Relaxed surfaces of RuBeSi (Fdd2)

Miller indices refer to the conventional cell with roughly a = 4.4 Å, b = 8.1 Å, c = 7.5 Å. A slab's termination, or an adsorbate's site, needn't be the most stable one. Unless it was free, the lattice is the bulk crystal's, which may come from another functional.

A (010) slab (8 Be, 8 Ru and 8 Si atoms), relaxed in r2SCAN:
24
Lattice="4.353 0 0 -2.1765 3.7734 0 0 0 28.6543" pbc="T T F"
Si 2.166 1.238 7.167
Be -0.024 2.489 7.203
Ru 2.174 3.762 7.255
Be 1.098 0.597 9.222
Si 1.086 3.087 9.228
Ru 3.267 1.882 9.256
Si 0.004 1.204 11.277
Be 2.18 2.486 11.274
Ru 0.004 3.771 11.28
Be 3.269 0.599 13.31
Ru 1.093 1.886 13.311
Si -1.083 3.089 13.31
Si 2.182 1.203 15.344
Be 0.005 2.485 15.344
Ru -2.171 3.773 15.344
Be 1.092 0.599 17.38
Ru -1.085 1.885 17.375
Si 1.093 3.09 17.378
Si -0.002 1.2 19.426
Be 2.186 2.483 19.432
Ru 0.002 3.769 19.398
Ru 1.086 1.876 21.4
Be 3.241 0.602 21.451
Si -1.098 3.125 21.488

A (021) slab (12 Be, 12 Ru and 12 Si atoms), relaxed in r2SCAN with the first 14 atoms held:
36
Lattice="4.353 0 0 -2.1765 8.5728 0 0 0 25.4471" pbc="T T F"
Be 2.176 0.26 10.79
Si -1.088 5.078 11.077
Ru 0 1.393 11.401
Be 1.088 6.207 11.685
Si 2.176 2.453 11.972
Ru -1.088 7.341 12.296
Be 0 3.582 12.58
Si 1.088 8.4 12.867
Ru 2.176 4.715 13.191
Be 1.088 0.956 13.475
Si 0 5.774 13.762
Ru 3.265 2.089 14.086
Be 2.176 6.904 14.37
Si 1.088 3.149 14.657
Be -0.177 2.518 7.64
Ru 2.109 3.424 7.914
Si -0.036 4.653 8.346
Be -0.954 8.286 8.383
Ru 3.285 0.748 8.782
Be 2.138 5.518 8.959
Si 1.137 1.803 9.28
Ru 0.013 6.649 9.619
Be 3.293 2.91 9.847
Si 2.156 7.649 10.137
Ru 1.072 4.027 10.535
Ru -0.004 8.017 14.945
Be -1.071 4.314 15.292
Si -0.015 0.505 15.559
Ru 1.087 5.401 15.897
Be 2.135 1.569 16.113
Si -1.081 6.47 16.501
Ru -0.053 2.726 16.749
Be 1.11 7.449 17.004
Si 2.12 3.66 17.231
Ru 1.149 0.052 17.577
Si 3.309 0.992 18.051
